Relaxed structures from a DFT study of atomic N adsorbed on Rh(111)

They can include metastable forms and reference structures, such as a clean host or a free molecule. Learned potentials proposed many of the starting structures, and made any amorphous part.

A slab (NRh64), relaxed in rev-vdW-DF2 with the first 32 atoms held:
65
Lattice="10.7803 0 0 -5.3901 9.336 0 0 0 20" pbc="T T F"
Rh 0 1.556 6
Rh 2.695 1.556 6
Rh 5.39 1.556 6
Rh 8.085 1.556 6
Rh -1.347 3.89 6
Rh 1.347 3.89 6
Rh 4.043 3.89 6
Rh 6.738 3.89 6
Rh -2.695 6.224 6
Rh 0 6.224 6
Rh 2.695 6.224 6
Rh 5.39 6.224 6
Rh -4.043 8.558 6
Rh -1.348 8.558 6
Rh 1.348 8.558 6
Rh 4.043 8.558 6
Rh 1.347 0.778 8.2
Rh 4.043 0.778 8.2
Rh 6.738 0.778 8.2
Rh 9.433 0.778 8.2
Rh 0 3.112 8.2
Rh 2.695 3.112 8.2
Rh 5.39 3.112 8.2
Rh 8.085 3.112 8.2
Rh -1.347 5.446 8.2
Rh 1.347 5.446 8.2
Rh 4.043 5.446 8.2
Rh 6.738 5.446 8.2
Rh -2.695 7.78 8.2
Rh 0 7.78 8.2
Rh 2.695 7.78 8.2
Rh 5.39 7.78 8.2
Rh 8.079 0.004 10.342
Rh 2.69 0.002 10.366
Rh 5.396 0.005 10.373
Rh 10.766 0.003 10.373
Rh 1.341 2.337 10.356
Rh 4.041 2.335 10.355
Rh 6.737 2.327 10.373
Rh 9.428 2.325 10.376
Rh -0.01 4.674 10.364
Rh 2.689 4.673 10.356
Rh 5.386 4.671 10.366
Rh 8.08 4.669 10.366
Rh -1.35 7.006 10.366
Rh 1.353 7.011 10.376
Rh 4.033 7.013 10.373
Rh 6.731 7.006 10.364
Rh 0.044 1.589 12.527
Rh 2.685 1.56 12.527
Rh 5.324 1.594 12.526
Rh -1.357 3.899 12.535
Rh 1.337 3.896 12.524
Rh 4.034 3.897 12.527
Rh 6.729 3.902 12.539
Rh -2.703 6.229 12.532
Rh -0.013 6.227 12.535
Rh 2.689 6.17 12.527
Rh 5.387 6.222 12.538
Rh -4.043 8.562 12.538
Rh -1.362 8.559 12.539
Rh 8.077 1.625 12.613
Rh 1.284 8.531 12.613
Rh 4.098 8.526 12.615
N 8.08 0.003 13.587

A slab (NRh64), relaxed in rev-vdW-DF2 with the first 32 atoms held:
65
Lattice="10.7803 0 0 -5.3901 9.336 0 0 0 20" pbc="T T F"
Rh 0 1.556 6
Rh 2.695 1.556 6
Rh 5.39 1.556 6
Rh 8.085 1.556 6
Rh -1.347 3.89 6
Rh 1.347 3.89 6
Rh 4.043 3.89 6
Rh 6.738 3.89 6
Rh -2.695 6.224 6
Rh 0 6.224 6
Rh 2.695 6.224 6
Rh 5.39 6.224 6
Rh -4.043 8.558 6
Rh -1.348 8.558 6
Rh 1.348 8.558 6
Rh 4.043 8.558 6
Rh 1.347 0.778 8.2
Rh 4.043 0.778 8.2
Rh 6.738 0.778 8.2
Rh 9.433 0.778 8.2
Rh 0 3.112 8.2
Rh 2.695 3.112 8.2
Rh 5.39 3.112 8.2
Rh 8.085 3.112 8.2
Rh -1.347 5.446 8.2
Rh 1.347 5.446 8.2
Rh 4.043 5.446 8.2
Rh 6.738 5.446 8.2
Rh -2.695 7.78 8.2
Rh 0 7.78 8.2
Rh 2.695 7.78 8.2
Rh 5.39 7.78 8.2
Rh 2.695 0.004 10.363
Rh 5.385 0.015 10.375
Rh 8.075 0.004 10.362
Rh 10.773 0.004 10.358
Rh 1.345 2.338 10.361
Rh 4.041 2.339 10.365
Rh 6.731 2.337 10.364
Rh 9.425 2.341 10.362
Rh -0.004 4.674 10.363
Rh 2.698 4.667 10.374
Rh 5.385 4.667 10.365
Rh 8.07 4.665 10.375
Rh -1.35 7.003 10.36
Rh 1.34 7.002 10.363
Rh 4.038 7.002 10.361
Rh 6.734 7 10.363
Rh 2.631 1.533 12.525
Rh 8.135 1.528 12.527
Rh -0.006 1.565 12.527
Rh -1.36 3.893 12.532
Rh 1.342 3.894 12.531
Rh -2.707 6.222 12.526
Rh -0.011 6.23 12.53
Rh 2.689 6.227 12.531
Rh 5.378 6.291 12.525
Rh -4.041 8.557 12.526
Rh -1.352 8.57 12.527
Rh 1.338 8.567 12.532
Rh 4.031 8.559 12.527
Rh 5.386 1.503 12.659
Rh 3.978 3.927 12.663
Rh 6.782 3.92 12.659
N 5.376 3.12 13.647
